Relaxed surfaces of Hf7ZrO16 (P1)

Miller indices refer to the conventional cell with roughly a = 7.2 Å, b = 7.2 Å, c = 7.3 Å, alpha = 119.2°, beta = 119.2°, gamma = 90.4°. A slab's termination, or an adsorbate's site, needn't be the most stable one. Unless it was free, the lattice is the bulk crystal's, which may come from another functional.

A (001) slab (14 Hf, 32 O and 2 Zr atoms), relaxed in RPBE with the first 20 atoms held:
48
Lattice="7.2434 0 0 -0.0533 7.2522 0 0 0 25.4264" pbc="T T F"
O 6.698 2.011 10.637
O 3.043 5.64 10.642
Hf 0.001 0.003 11.201
Hf 3.599 3.635 11.199
Hf 3.734 0.116 11.554
Hf 0.087 3.741 11.551
O 1.726 0.665 12.1
O 5.324 4.28 12.098
O 5.621 0.184 12.568
O 1.972 3.803 12.572
O 3.793 1.987 12.862
O 0.149 5.615 12.855
O 7.147 2.476 13.321
O 3.494 6.105 13.317
Hf 1.91 1.928 13.876
Zr 5.507 5.545 13.886
Hf 5.426 1.812 14.226
Hf 1.776 5.444 14.232
O 1.27 0.197 14.778
O 4.867 3.815 14.78
O 3.626 1.812 7.646
O 0.01 5.432 7.646
O 7.14 1.991 7.825
O 3.534 5.627 7.838
Zr 1.843 1.885 8.541
Hf 5.476 5.508 8.56
Hf 5.367 1.879 8.783
Hf 1.749 5.509 8.775
O 1.401 0.155 9.419
O 4.998 3.786 9.418
O 1.775 3.585 9.697
O 5.37 7.201 9.695
O 3.6 1.772 10.295
O 7.17 5.393 10.285
O 1.762 3.58 15.147
O 5.353 7.209 15.148
O 3.604 1.763 15.742
O -0.035 5.392 15.746
O 6.835 1.97 16.005
O 3.189 5.594 16.003
Hf 7.226 0.071 16.656
Hf 3.563 3.691 16.657
Hf 3.71 0.067 16.869
Hf 0.053 3.694 16.872
O 1.768 0.184 17.587
O 5.353 3.809 17.585
O 1.828 3.624 17.789
O 5.432 7.25 17.784

A (001) slab (14 Hf, 32 O and 2 Zr atoms), relaxed in RPBE with the first 32 atoms held:
48
Lattice="7.2434 0 0 -0.0533 7.2522 0 0 0 25.4264" pbc="T T F"
O 3.626 1.812 6.396
O 0.01 5.432 6.396
O 7.14 1.991 6.575
O 3.534 5.627 6.588
Zr 1.843 1.885 7.291
Hf 5.476 5.508 7.31
Hf 5.367 1.879 7.533
Hf 1.749 5.509 7.525
O 1.401 0.155 8.169
O 4.998 3.786 8.168
O 1.775 3.585 8.447
O 5.37 7.201 8.445
O 3.6 1.772 9.045
O 7.17 5.393 9.035
O 6.698 2.011 9.387
O 3.043 5.64 9.392
Hf 3.599 3.635 9.949
Hf 0.001 0.003 9.951
Hf 3.734 0.116 10.304
Hf 0.087 3.741 10.301
O 1.726 0.665 10.85
O 5.324 4.28 10.848
O 5.621 0.184 11.318
O 1.972 3.803 11.322
O 3.793 1.987 11.612
O 0.149 5.615 11.605
O 7.147 2.476 12.071
O 3.494 6.105 12.067
Hf 1.91 1.928 12.626
Zr 5.507 5.545 12.636
Hf 5.426 1.812 12.976
Hf 1.776 5.444 12.982
O 1.399 0.185 13.567
O 4.998 3.803 13.566
O 1.816 3.577 13.895
O 5.4 7.206 13.898
O 3.671 1.773 14.512
O 0.027 5.4 14.511
O 3.257 5.579 14.749
O 6.903 1.955 14.752
Hf 0.038 0.068 15.424
Hf 3.591 3.686 15.428
Hf 3.757 0.058 15.617
Hf 0.07 3.688 15.623
O 1.826 0.174 16.357
O 5.388 3.796 16.358
O 1.851 3.62 16.54
O 5.482 7.241 16.536

A (001) slab (14 Hf, 32 O and 2 Zr atoms), relaxed in RPBE with the first 32 atoms held:
48
Lattice="7.2434 0 0 -0.0533 7.2522 0 0 0 25.4264" pbc="T T F"
O 1.828 3.624 6.388
O 5.432 7.25 6.392
O 1.768 0.184 6.589
O 5.353 3.809 6.591
Hf 3.71 0.067 7.307
Hf 0.053 3.694 7.304
Hf 7.226 0.071 7.521
Hf 3.563 3.691 7.519
O 6.835 1.97 8.171
O 3.189 5.594 8.174
O 3.604 1.763 8.435
O -0.035 5.392 8.43
O 1.762 3.58 9.03
O 5.353 7.209 9.029
O 1.27 0.197 9.398
O 4.867 3.815 9.397
Hf 5.426 1.812 9.95
Hf 1.776 5.444 9.944
Hf 1.91 1.928 10.3
Zr 5.507 5.545 10.291
O 7.147 2.476 10.855
O 3.494 6.105 10.859
O 3.793 1.987 11.315
O 0.149 5.615 11.322
O 5.621 0.184 11.609
O 1.972 3.803 11.605
O 1.726 0.665 12.076
O 5.324 4.28 12.078
Hf 3.734 0.116 12.622
Hf 0.087 3.741 12.626
Hf 0.001 0.003 12.975
Hf 3.599 3.635 12.978
O 3.134 5.642 13.574
O 7.074 2.005 13.651
O 3.635 1.773 13.828
O 7.052 5.388 13.875
O 5.396 0.006 14.505
O 1.767 3.661 14.481
O 1.344 0.11 14.782
O 4.943 3.712 14.818
Hf 1.903 5.531 15.445
Hf 4.832 1.813 15.564
Zr 1.218 1.948 15.568
Hf 5.601 5.479 15.556
O 3.683 5.709 16.357
O 3.055 1.862 16.502
O 6.676 1.908 16.47
O 0.123 5.327 16.505

A (001) slab with H added as an adsorbate (1 H, 14 Hf, 32 O and 2 Zr atoms, net moment 1 μB), relaxed in RPBE with the first 32 atoms held:
49
Lattice="7.2434 0 0 -0.0533 7.2522 0 0 0 25.4264" pbc="T T F"
O 3.626 1.812 6.396
O 0.01 5.432 6.396
O 7.14 1.991 6.575
O 3.534 5.627 6.588
Zr 1.843 1.885 7.291
Hf 5.476 5.508 7.31
Hf 5.367 1.879 7.533
Hf 1.749 5.509 7.525
O 1.401 0.155 8.169
O 4.998 3.786 8.168
O 1.775 3.585 8.447
O 5.37 7.201 8.445
O 3.6 1.772 9.045
O 7.17 5.393 9.035
O 6.698 2.011 9.387
O 3.043 5.64 9.392
Hf 3.599 3.635 9.949
Hf 0.001 0.003 9.951
Hf 3.734 0.116 10.304
Hf 0.087 3.741 10.301
O 1.726 0.665 10.85
O 5.324 4.28 10.848
O 5.621 0.184 11.318
O 1.972 3.803 11.322
O 3.793 1.987 11.612
O 0.149 5.615 11.605
O 7.147 2.476 12.071
O 3.494 6.105 12.067
Hf 1.91 1.928 12.626
Zr 5.507 5.545 12.636
Hf 5.426 1.812 12.976
Hf 1.776 5.444 12.982
O 1.379 0.204 13.626
O 5.191 3.809 13.644
O 1.784 3.586 13.82
O 5.238 7.199 13.948
O 7.162 5.445 14.331
O 3.501 1.837 14.447
O 3.034 5.553 14.805
O 6.647 1.924 14.883
Hf 0.083 0.036 15.385
Hf 3.597 0.106 15.493
Hf 2.995 3.645 15.555
Hf 6.639 3.853 15.582
O 1.815 0.326 16.362
O 1.246 3.657 16.49
O 4.816 3.82 16.462
O 5.27 0.084 16.714
H 5.342 6.672 17.417

A (001) slab with H added as an adsorbate (1 H, 14 Hf, 32 O and 2 Zr atoms, net moment 1 μB), relaxed in RPBE with the first 32 atoms held:
49
Lattice="7.2434 0 0 -0.0533 7.2522 0 0 0 25.4264" pbc="T T F"
O 1.828 3.624 6.388
O 5.432 7.25 6.392
O 1.768 0.184 6.589
O 5.353 3.809 6.591
Hf 3.71 0.067 7.307
Hf 0.053 3.694 7.304
Hf 7.226 0.071 7.521
Hf 3.563 3.691 7.519
O 6.835 1.97 8.171
O 3.189 5.594 8.174
O 3.604 1.763 8.435
O -0.035 5.392 8.43
O 1.762 3.58 9.03
O 5.353 7.209 9.029
O 1.27 0.197 9.398
O 4.867 3.815 9.397
Hf 5.426 1.812 9.95
Hf 1.776 5.444 9.944
Hf 1.91 1.928 10.3
Zr 5.507 5.545 10.291
O 7.147 2.476 10.855
O 3.494 6.105 10.859
O 3.793 1.987 11.315
O 0.149 5.615 11.322
O 5.621 0.184 11.609
O 1.972 3.803 11.605
O 1.726 0.665 12.076
O 5.324 4.28 12.078
Hf 3.734 0.116 12.622
Hf 0.087 3.741 12.626
Hf 0.001 0.003 12.975
Hf 3.599 3.635 12.978
O 7.005 2.002 13.626
O 3.081 5.646 13.587
O 3.628 1.777 13.836
O 7.091 5.383 13.919
O 1.708 3.62 14.407
O 5.298 7.219 14.384
O 1.269 0.098 14.78
O 4.799 3.777 14.93
Hf 1.699 5.469 15.334
Hf 4.836 1.737 15.582
Zr 1.216 1.941 15.566
Hf 5.598 5.543 15.575
O 6.703 2.002 16.445
O 3.027 1.791 16.509
O 0.093 5.27 16.521
O 3.447 5.636 16.512
H 3.486 6.326 17.202

A (001) slab with H added as an adsorbate (1 H, 14 Hf, 32 O and 2 Zr atoms, net moment 1 μB), relaxed in RPBE with the first 32 atoms held:
49
Lattice="7.2434 0 0 -0.0533 7.2522 0 0 0 25.4264" pbc="T T F"
O 1.828 3.624 6.388
O 5.432 7.25 6.392
O 1.768 0.184 6.589
O 5.353 3.809 6.591
Hf 3.71 0.067 7.307
Hf 0.053 3.694 7.304
Hf 7.226 0.071 7.521
Hf 3.563 3.691 7.519
O 6.835 1.97 8.171
O 3.189 5.594 8.174
O 3.604 1.763 8.435
O -0.035 5.392 8.43
O 1.762 3.58 9.03
O 5.353 7.209 9.029
O 1.27 0.197 9.398
O 4.867 3.815 9.397
Hf 5.426 1.812 9.95
Hf 1.776 5.444 9.944
Hf 1.91 1.928 10.3
Zr 5.507 5.545 10.291
O 7.147 2.476 10.855
O 3.494 6.105 10.859
O 3.793 1.987 11.315
O 0.149 5.615 11.322
O 5.621 0.184 11.609
O 1.972 3.803 11.605
O 1.726 0.665 12.076
O 5.324 4.28 12.078
Hf 3.734 0.116 12.622
Hf 0.087 3.741 12.626
Hf 0.001 0.003 12.975
Hf 3.599 3.635 12.978
O 7.007 2.002 13.635
O 3.158 5.647 13.625
O 3.593 1.776 13.815
O 7.034 5.379 13.937
O 1.723 3.653 14.321
O 5.318 0.027 14.44
O 4.838 3.74 14.809
O 1.216 0.092 14.876
Hf 1.861 5.476 15.383
Hf 4.805 1.83 15.548
Hf 5.369 5.542 15.481
Zr 1.2 2.042 15.581
O 3.591 5.768 16.364
O 3.07 1.834 16.492
O 6.625 2.014 16.465
O 7.054 5.511 16.7
H 7.158 4.876 17.431

A (01-1) slab (28 Hf, 64 O and 4 Zr atoms), relaxed in r2SCAN with the first 40 atoms held:
96
Lattice="7.2763 0 0 -0.3091 12.459 0 0 0 26.8193" pbc="T T F"
O 6.967 4.942 11.243
O 3.174 11.171 11.243
O 5.478 1.11 11.296
O 1.685 7.339 11.296
O 3.46 3.989 11.633
O 6.943 10.219 11.633
Hf 1.644 5.245 12.057
Hf 5.127 11.474 12.057
Hf 5.165 5.168 12.158
Hf 1.373 11.397 12.158
O 1.995 1.045 12.34
Zr 0.03 1.921 12.34
Hf 3.786 1.992 12.252
O 5.479 7.274 12.34
Hf -0.007 8.222 12.252
Zr 3.514 8.151 12.34
O 5.617 3.096 12.886
O 1.824 9.326 12.886
O 3.325 6.115 13.008
O 6.809 12.345 13.008
O 1.105 3.612 13.139
O 4.588 9.841 13.139
O 4.374 0.29 13.41
O 0.581 6.52 13.41
O 3.479 2.836 14.197
O 5.493 5.23 14.249
O 6.963 9.066 14.197
O 1.7 11.46 14.249
O -0.024 1.873 14.597
O 3.46 8.103 14.597
Hf 5.439 3.124 15.01
Hf 1.646 9.354 15.01
Hf 1.679 3.057 15.114
Hf 5.162 9.286 15.114
Hf 3.788 6.106 15.201
Hf -0.004 12.335 15.201
O 1.987 5.168 15.306
Hf 0.03 6.034 15.305
O 5.471 11.397 15.306
Hf 3.514 12.263 15.305
O 4.29 5.389 7.945
O 7.006 0.929 8.367
O 1.738 3.24 8.367
O 3.027 7.647 8.36
O 5.265 9.454 8.352
O 7.063 6.096 8.507
O 3.233 12.335 8.546
Hf 4.883 7.103 8.85
O 1.497 9.604 9.019
O 5.51 3.194 9.14
Hf 1.592 1.177 9.156
Hf 5.185 1.013 9.252
Hf 0.091 4.156 9.259
Hf 3.576 4.158 9.285
Hf 1.316 7.285 9.271
Hf 3.522 10.279 9.261
Hf 6.87 10.146 9.502
O 1.856 5.277 9.923
O 3.394 1.988 10.044
O 5.297 11.447 9.955
O 6.82 8.177 10.09
O 0.763 11.979 10.224
O 4.485 5.875 10.355
O 0.605 2.455 10.497
O 4.026 8.75 10.518
O 5.679 7.267 15.815
O 2.102 0.968 15.867
O 7.132 4.012 15.962
O 3.224 10.293 16.03
O 4.996 1.474 16.076
O 1.203 7.69 16.109
O 4.383 4.38 16.344
O 0.463 10.471 16.328
O 3.549 6.834 17.131
O 2.043 3.142 17.151
O 7.255 0.41 17.262
O 5.185 9.323 17.335
O 3.497 12.374 17.471
O -0.082 6.015 17.554
Hf 5.566 7.226 17.917
Hf 5.421 1.106 18.043
Hf 1.746 7.192 18.042
Hf 1.969 1.064 18.062
Hf 0.461 3.943 18.117
Hf 3.622 10.434 18.126
O 5.829 3.129 18.232
Zr -0.191 10.485 18.221
Zr 3.902 4.143 18.276
O -0.066 8.439 18.656
O 3.679 2.051 18.848
O 2.006 5.224 18.815
O 2.724 8.797 18.78
O 1.508 11.461 18.769
O 5.337 11.423 18.932
O 4.937 5.699 19.039
O 0.816 2.24 19.164

A (100) slab (28 Hf, 64 O and 4 Zr atoms), relaxed in r2SCAN with the first 40 atoms held:
96
Lattice="7.2756 0 0 -0.2912 12.4703 0 0 0 26.8098" pbc="T T F"
Hf 3.802 2 11.511
O 1.847 2.871 11.514
Hf 0.019 8.235 11.511
O 5.339 9.107 11.514
Hf 0.048 1.93 11.61
Hf 3.54 8.165 11.61
Hf 2.159 4.981 11.703
Hf 5.652 11.216 11.703
Hf 5.678 4.908 11.802
Hf 1.895 11.144 11.802
O 3.86 6.165 12.229
O 0.077 12.4 12.229
O 5.625 2.804 12.563
O 0.353 5.189 12.61
O 1.842 9.039 12.563
O 3.845 11.424 12.61
O 3.255 1.525 13.405
O 6.747 7.76 13.405
O 2.726 4.44 13.692
O 6.218 10.675 13.692
O 0.514 1.913 13.808
O 4.007 8.148 13.808
O 5.48 4.936 13.93
O 1.697 11.171 13.93
O 5.647 0.761 14.47
Hf 3.814 6.12 14.462
O 1.863 6.996 14.47
Hf 0.031 12.355 14.462
Zr 0.064 6.049 14.566
Zr 3.556 12.284 14.566
Hf 5.949 2.867 14.655
Hf 2.165 9.102 14.655
Hf 2.19 2.793 14.757
Hf 5.683 9.028 14.757
O 0.375 4.036 15.186
O 3.867 10.271 15.186
O 2.128 0.689 15.517
O 5.62 6.924 15.517
O 4.146 3.072 15.572
O 0.362 9.307 15.572
O 6.511 12.042 7.638
O 2.382 8.589 7.805
O 1.95 2.829 7.892
O 5.838 2.813 8.047
O 4.577 5.484 8.012
O 5.265 9.05 8.021
O 3.657 12.219 7.967
O 0.093 5.813 8.157
Hf 3.425 10.153 8.549
Hf 0.242 3.801 8.607
O 1.514 11.153 8.579
Zr 3.697 3.839 8.665
Zr 6.868 10.34 8.675
Hf 2.206 0.707 8.774
Hf 5.657 0.755 8.756
Hf 5.563 7.083 8.78
Hf 1.75 7.048 8.898
O 3.828 1.889 9.331
O 0.11 8.24 9.255
O 2.109 4.936 9.478
O 0.368 1.366 9.564
O 3.764 7.4 9.696
O 5.277 11.139 9.661
O 6.855 3.787 10.479
O 2.953 9.887 10.461
O 2.63 0.333 10.74
O 6.112 6.578 10.71
O 4.086 3.975 10.794
O 5.519 0.837 10.95
O 0.199 10.257 10.86
O 1.638 7.001 10.999
O 3.312 5.507 16.28
O 6.737 11.814 16.302
O 2.837 8.393 16.462
O 6.553 2.283 16.592
O 0.504 6.088 16.733
O 3.938 12.28 16.775
O 2.021 2.814 16.857
O 5.47 8.991 16.888
Hf 0.45 4.115 17.315
Hf 3.8 3.985 17.544
Hf 6.004 6.983 17.542
Hf -0.034 10.112 17.548
Hf 3.751 10.108 17.533
Hf 6.042 0.619 17.649
Hf 2.441 0.789 17.561
O 1.822 11.074 17.672
O 5.824 4.662 17.794
Hf 2.441 7.166 17.966
O 4.081 1.925 18.264
O 0.262 8.171 18.305
O 0.621 0.871 18.447
O 5.598 11.029 18.44
O 2.061 4.811 18.456
O 4.298 6.627 18.455
O 3.036 8.88 18.873

A (010) slab (28 Hf, 64 O and 4 Zr atoms), relaxed in r2SCAN with the first 40 atoms held:
96
Lattice="7.2756 0 0 0.3196 12.4653 0 0 0 26.8146" pbc="T T F"
O 5.441 5.812 11.235
O 1.963 12.044 11.235
O 6.922 1.968 11.305
O 3.444 8.201 11.305
O 1.684 4.843 11.638
O 5.481 11.076 11.638
Hf 3.489 6.1 12.062
Hf 7.287 12.333 12.062
Zr 7.24 6.024 12.163
Zr 3.762 12.256 12.163
Hf 1.347 2.845 12.258
Hf 5.145 9.078 12.258
O 3.153 1.92 12.352
Hf 5.104 2.775 12.359
O 6.951 8.153 12.352
Hf 1.626 9.007 12.359
O 6.787 3.938 12.896
O 3.309 10.17 12.896
O 5.302 0.751 13.014
O 1.824 6.983 13.014
O 4.045 4.466 13.137
O 0.567 10.699 13.137
O 0.78 1.135 13.407
O 4.578 7.367 13.407
O 1.659 3.7 14.196
O 5.457 9.933 14.196
O 6.929 6.081 14.269
O 3.451 12.313 14.269
O 5.157 2.727 14.596
O 1.679 8.96 14.596
Hf 6.98 3.982 15.021
Hf 3.502 10.214 15.021
Hf 3.458 3.91 15.119
Hf 7.256 10.143 15.119
Hf 4.833 0.726 15.206
Hf 1.355 6.958 15.206
Hf 1.316 0.653 15.308
O 3.158 6.024 15.305
Hf 5.114 6.885 15.308
O 6.956 12.256 15.305
O 4.327 0.019 7.948
O 5.589 2.279 8.366
O 3.351 4.067 8.362
O 1.928 8.03 8.375
O 7.19 10.328 8.379
O 1.55 0.721 8.513
O 5.383 6.962 8.554
Hf 3.733 1.733 8.854
O 7.124 4.227 9.028
O 3.428 10.288 9.148
Hf 7.347 8.273 9.173
Hf 7.297 1.909 9.28
Hf 5.097 4.897 9.266
Hf 3.749 8.099 9.261
Hf 1.567 11.243 9.265
Hf 5.357 11.25 9.286
Hf 1.75 4.767 9.51
O 7.075 12.368 9.929
O 3.319 6.074 9.958
O 1.796 2.797 10.103
O 5.538 9.072 10.061
O 0.587 6.604 10.22
O 4.137 0.506 10.358
O 4.607 3.387 10.538
O 1.065 9.548 10.515
O 2.937 1.89 15.822
O 6.831 8.05 15.878
O 5.404 4.921 16.046
O 1.807 11.093 15.978
O 0.15 2.309 16.109
O 3.936 8.565 16.084
O 0.903 5.083 16.328
O 4.576 11.468 16.354
O 5.069 1.483 17.119
O 6.893 10.225 17.156
O 3.43 3.959 17.329
O 1.683 7.464 17.254
O 5.117 7.009 17.495
O 1.432 0.631 17.576
Hf 3.059 1.849 17.926
Zr 6.861 1.818 18.064
Hf 4.995 5.064 18.14
Hf 6.97 8.129 18.059
Zr 3.494 8.21 18.08
Hf 1.208 11.027 18.113
Hf 1.556 5.098 18.204
O 3.141 10.255 18.249
Hf 5.053 11.217 18.271
O 1.417 3.088 18.663
O 5.867 3.418 18.813
O 7.126 6.064 18.752
O 6.917 12.274 18.813
O 5.285 9.157 18.861
O 3.721 0.33 19.028
O 3.278 6.017 18.951
O 0.916 9.283 19.127

A (10-1) slab (28 Hf, 64 O and 4 Zr atoms), relaxed in r2SCAN with the first 40 atoms held:
96
Lattice="7.2763 0 0 0.3017 12.4757 0 0 0 26.8035" pbc="T T F"
Hf 5.629 1.148 11.508
O 0.306 2.015 11.535
Hf 2.142 7.385 11.508
O 4.095 8.253 11.535
Hf 2.107 1.077 11.614
Hf 5.896 7.314 11.614
Hf 7.273 4.132 11.699
Hf 3.786 10.369 11.699
Hf 3.755 4.056 11.801
Hf 0.268 10.294 11.801
O 5.569 5.313 12.224
O 2.082 11.551 12.224
O 3.813 1.951 12.562
O 1.798 4.332 12.622
O 0.326 8.189 12.562
O 5.587 10.57 12.622
O 6.168 0.645 13.402
O 2.681 6.883 13.402
O 6.688 3.588 13.683
O 3.2 9.825 13.683
O 1.655 1.05 13.809
O 5.445 7.287 13.809
O 3.948 4.087 13.927
O 0.461 10.324 13.927
Hf 5.623 5.266 14.462
O 0.306 6.129 14.475
Hf 2.136 11.504 14.462
O 4.095 12.367 14.475
Hf 2.107 5.19 14.56
Hf 5.896 11.428 14.56
Zr 7.242 1.943 14.748
Hf 3.487 2.004 14.652
Zr 3.755 8.181 14.748
Hf 7.276 8.242 14.652
O 1.795 3.192 15.182
O 5.584 9.43 15.182
O 3.809 6.058 15.516
O 0.322 12.296 15.516
O 5.278 2.224 15.578
O 1.79 8.462 15.578
O 2.92 11.186 7.656
O 7.026 7.735 7.787
O 0.178 1.997 7.876
O 4.913 4.658 8.015
O 4.148 8.209 8.019
O 5.791 11.356 7.96
O 3.629 2.014 8.069
O 2.087 4.945 8.164
Hf 1.9 2.942 8.623
Hf 6.001 9.309 8.554
O 0.659 10.286 8.579
Hf 5.732 2.979 8.676
Hf 2.571 9.467 8.71
Zr 4.069 12.379 8.734
Hf 3.869 6.22 8.769
Hf 7.53 12.32 8.77
Zr 0.38 6.197 8.873
O 2.039 7.406 9.243
O 5.623 1.033 9.336
O 1.77 0.56 9.55
O 7.325 4.058 9.491
O 5.653 6.574 9.704
O 4.163 10.268 9.662
O 2.564 2.938 10.495
O 6.484 9.04 10.463
O 3.314 5.727 10.701
O 7.104 11.946 10.734
O 5.334 3.12 10.773
O 1.968 9.411 10.844
O 4.206 12.455 10.949
O 0.516 6.149 10.999
O 6.127 4.645 16.276
O 2.702 10.954 16.299
O 6.591 7.536 16.455
O 2.87 1.424 16.583
O 1.657 5.234 16.717
O 5.502 11.431 16.756
O 0.135 1.958 16.86
O 3.965 8.134 16.892
Hf 1.708 3.264 17.309
Hf 5.632 3.134 17.547
Hf 3.427 6.128 17.537
Hf 5.688 9.256 17.528
Hf 2.196 9.263 17.551
Hf 3.695 12.238 17.639
Hf 7.29 12.407 17.556
O 0.337 10.221 17.678
O 3.606 3.802 17.799
Hf 6.995 6.309 17.958
O 5.344 1.066 18.258
O 1.894 7.316 18.3
O 1.535 0.007 18.437
O 5.138 5.761 18.444
O 3.848 10.178 18.434
O 0.1 3.962 18.452
O 6.397 8.021 18.866

A (001) slab (14 Hf, 32 O and 2 Zr atoms), relaxed in r2SCAN with the first 16 atoms held:
48
Lattice="7.1374 0 0 -0.0406 7.1464 0 0 0 25.3217" pbc="T T F"
Hf 3.557 3.564 11.18
Hf -0.034 7.13 11.181
Hf 3.697 0.11 11.522
Hf 0.112 3.68 11.519
O 1.704 0.698 12.043
O 5.258 4.255 12.041
O 5.561 0.194 12.563
O 1.973 3.76 12.57
O 3.764 1.972 12.762
O 0.183 5.547 12.752
O 7.049 2.481 13.276
O 3.452 6.058 13.27
Hf 1.903 1.895 13.806
Zr 5.452 5.46 13.813
Hf 5.354 1.769 14.145
Hf 1.764 5.347 14.149
O 3.617 1.77 7.669
O 0.047 5.336 7.674
O 7.079 1.948 7.866
O 3.528 5.533 7.886
Zr 1.862 1.839 8.59
Hf 5.443 5.409 8.61
Hf 5.321 1.831 8.799
Hf 1.757 5.406 8.794
O 1.406 0.118 9.448
O 4.957 3.7 9.443
O 5.317 7.091 9.744
O 1.769 3.53 9.751
O 7.073 5.295 10.245
O 3.546 1.728 10.251
O 6.684 1.963 10.608
O 3.085 5.539 10.618
O 1.33 0.173 14.708
O 4.876 3.735 14.711
O 1.742 3.509 15.084
O 5.291 7.09 15.086
O 3.564 1.73 15.589
O -0.014 5.307 15.595
O 6.765 1.911 15.878
O 3.181 5.481 15.873
Hf 0.006 0.048 16.537
Hf 3.544 3.615 16.537
Hf 3.69 0.047 16.717
Hf 0.096 3.621 16.72
O 1.779 0.166 17.442
O 5.32 3.739 17.439
O 1.836 3.557 17.658
O 5.39 7.13 17.655

A (11-3) slab (35 Hf, 80 O and 5 Zr atoms), relaxed in r2SCAN with the first 40 atoms held:
120
Lattice="10.1289 0 0 -5.0554 11.359 0 0 0 25.8873" pbc="T T F"
O 1.812 0.639 11.077
O 6.868 0.639 11.085
Hf 2.526 2.542 11.084
Hf 7.586 2.542 11.087
O 1.823 6.94 11.399
O 6.896 6.934 11.403
Hf -0.002 8.062 11.387
Zr 5.057 8.061 11.378
O 4.338 0.058 12.156
O 9.413 0.063 12.164
Hf -2.536 10.299 12.17
Hf 2.533 10.303 12.168
Hf -0.006 4.461 12.469
Hf 5.062 4.467 12.473
O -0.705 6.37 12.493
O 4.344 6.363 12.491
O 3.787 2.78 12.766
O 8.856 2.763 12.766
O 1.259 2.681 12.939
O 6.328 2.69 12.937
O -1.266 8.793 12.945
O 3.794 8.794 12.957
O -3.794 8.707 13.124
O 1.265 8.707 13.116
O 1.81 5.105 13.413
O 6.883 5.105 13.405
Hf -2.532 7.007 13.412
Hf 2.528 7.007 13.415
O 1.821 0.046 13.727
O 6.893 0.041 13.731
Hf -0.005 1.168 13.715
Zr 5.054 1.167 13.707
Hf 2.53 3.409 14.496
Hf 7.59 3.405 14.499
O -0.72 4.524 14.485
O 4.355 4.529 14.492
Hf 0.004 8.932 14.801
Hf 5.065 8.926 14.798
O -0.714 10.828 14.819
O 4.366 10.836 14.821
O -0.895 2.554 7.367
O 4.191 2.565 7.383
O -1.188 8.384 7.377
O 3.891 8.379 7.369
Hf 4.915 6.842 8.018
Hf -0.151 6.855 8.022
O -1.369 5.262 8.147
Hf 3.006 1.237 8.171
Hf 8.052 1.225 8.173
O 3.704 5.245 8.155
O 6.187 5.144 8.335
O 1.122 5.154 8.325
O -0.942 10.961 8.335
O 4.124 10.961 8.329
O -3.456 10.962 8.429
O 1.608 10.951 8.431
O 1.596 7.608 8.729
O 6.653 7.605 8.745
Hf -2.31 9.325 8.749
Hf 2.766 9.316 8.743
Zr -0.105 3.647 8.86
Hf 4.966 3.65 8.884
O 1.642 2.402 9.068
O 6.695 2.403 9.069
Hf 2.429 5.746 9.77
Hf 7.5 5.748 9.772
O -0.907 7.086 9.842
O 4.133 7.094 9.826
O 4.093 1.718 9.886
O 9.142 1.71 9.88
Hf -4.893 11.218 10.041
Hf 0.17 11.206 10.041
O -1.216 9.618 10.454
O 3.844 9.635 10.454
O -1.3 4.259 10.571
O 3.771 4.258 10.564
O -3.764 9.553 10.647
O 1.296 9.544 10.652
O 1.245 4.21 10.793
O 6.302 4.206 10.788
O -1.293 7.28 15.093
O 3.78 7.262 15.093
O 3.822 1.925 15.242
O 8.892 1.927 15.228
O 1.252 7.227 15.313
O 6.307 7.208 15.309
O 1.313 1.843 15.426
O 6.385 1.853 15.438
Hf 2.689 0.246 15.843
Hf 7.769 0.263 15.852
O 6.698 4.387 16.044
O -3.484 9.734 15.999
O 1.569 9.755 16.004
O 1.632 4.362 16.056
Zr -0.096 5.723 16.116
Hf 4.974 5.722 16.113
O -0.878 9.052 16.824
O 4.176 9.063 16.815
Hf -2.62 7.823 16.989
Hf 2.444 7.82 17.001
Hf 5.287 2.139 17.141
Hf 0.233 2.155 17.139
O -0.937 3.857 17.171
O 4.145 3.871 17.158
O 4.131 0.504 17.456
O 9.191 0.54 17.459
O 1.579 0.497 17.553
O 6.645 0.503 17.557
O -1.404 6.324 17.558
O 3.666 6.327 17.551
O 1.188 6.222 17.731
O 6.246 6.228 17.723
Hf 0.481 10.228 17.717
Zr 5.53 10.228 17.756
Hf 2.399 4.62 17.866
Hf 7.448 4.621 17.866
O 1.371 3.083 18.511
O 6.416 3.087 18.508
O -3.384 8.896 18.506
O 1.677 8.905 18.504
